Relaxed crystal structures

Si63C (P-43m), no spin, relaxed in r2SCAN:
{"group": "P-43m", "cell": {"a": 10.819}, "sites": [["C", "1a", 0, 0, 0], ["Si", "1b", 0.5, 0.5, 0.5], ["Si", "3c", 0, 0.5, 0.5], ["Si", "3d", 0.5, 0, 0], ["Si", "12i", 0.2441, 0.2441, -0.0003], ["Si", "12i", 0.2499, 0.2499, 0.4996], ["Si", "4e", 0.1074, 0.1074, 0.1074], ["Si", "4e", 0.6249, 0.6249, 0.6249], ["Si", "12i", 0.3722, 0.3722, 0.1246], ["Si", "12i", 0.8748, 0.8748, 0.6253]]}

HeSc18Si54 (Pm), no spin, relaxed in r2SCAN:
{"group": "Pm", "cell": {"a": 11.239, "b": 11.114, "c": 11.249, "beta": 120.11}, "sites": [["He", "1a", 0.1385, 0, 0.3917], ["Sc", "1b", 0.081, 0.5, 0.163], ["Sc", "1b", 0.4171, 0.5, 0.1631], ["Sc", "1b", 0.7457, 0.5, 0.1627], ["Sc", "2c", 0.0815, 0.1699, 0.1587], ["Sc", "2c", 0.4149, 0.1662, 0.1628], ["Sc", "2c", 0.7496, 0.1662, 0.1637], ["Sc", "1a", 0.5958, 0, 0.8485], ["Sc", "1a", 0.9172, 0, 0.8345], ["Sc", "1a", 0.2519, 0, 0.8413], ["Sc", "2c", 0.5851, 0.3318, 0.8357], ["Sc", "2c", 0.9176, 0.3355, 0.8364], ["Sc", "2c", 0.2527, 0.3329, 0.8352], ["Si", "1b", 0.4622, 0.5, 0.9225], ["Si", "1b", 0.7946, 0.5, 0.9246], ["Si", "1b", 0.1304, 0.5, 0.9247], ["Si", "2c", 0.4628, 0.1648, 0.9246], ["Si", "2c", 0.8, 0.1672, 0.9276], ["Si", "2c", 0.1254, 0.1712, 0.9187], ["Si", "1a", 0.194, 0, 0.0551], ["Si", "1a", 0.5385, 0, 0.0784], ["Si", "1a", 0.8785, 0, 0.0802], ["Si", "2c", 0.2061, 0.3335, 0.0762], ["Si", "2c", 0.5373, 0.3331, 0.0737], ["Si", "2c", 0.8707, 0.3341, 0.0761], ["Si", "1b", 0.3559, 0.5, 0.3762], ["Si", "1b", 0.6878, 0.5, 0.3772], ["Si", "1b", 0.0153, 0.5, 0.3756], ["Si", "2c", 0.3556, 0.1987, 0.3847], ["Si", "2c", 0.6905, 0.1729, 0.3771], ["Si", "2c", 0.0119, 0.1902, 0.3786], ["Si", "1a", 0.3285, 0, 0.6521], ["Si", "1a", 0.6427, 0, 0.6239], ["Si", "1a", 0.9789, 0, 0.6219], ["Si", "2c", 0.3119, 0.3378, 0.6235], ["Si", "2c", 0.6467, 0.3357, 0.6241], ["Si", "2c", 0.9782, 0.3358, 0.6248], ["Si", "1a", 0.3129, 0, 0.2932], ["Si", "1a", 0.5618, 0, 0.3849], ["Si", "1a", 0.854, 0, 0.378], ["Si", "2c", 0.183, 0.334, 0.3783], ["Si", "2c", 0.5244, 0.3344, 0.3794], ["Si", "2c", 0.8568, 0.3375, 0.3805], ["Si", "1b", 0.4756, 0.5, 0.6206], ["Si", "1b", 0.8098, 0.5, 0.6214], ["Si", "1b", 0.1454, 0.5, 0.6203], ["Si", "2c", 0.474, 0.16, 0.6233], ["Si", "2c", 0.8124, 0.1681, 0.6221], ["Si", "2c", 0.1508, 0.1615, 0.6194]]}
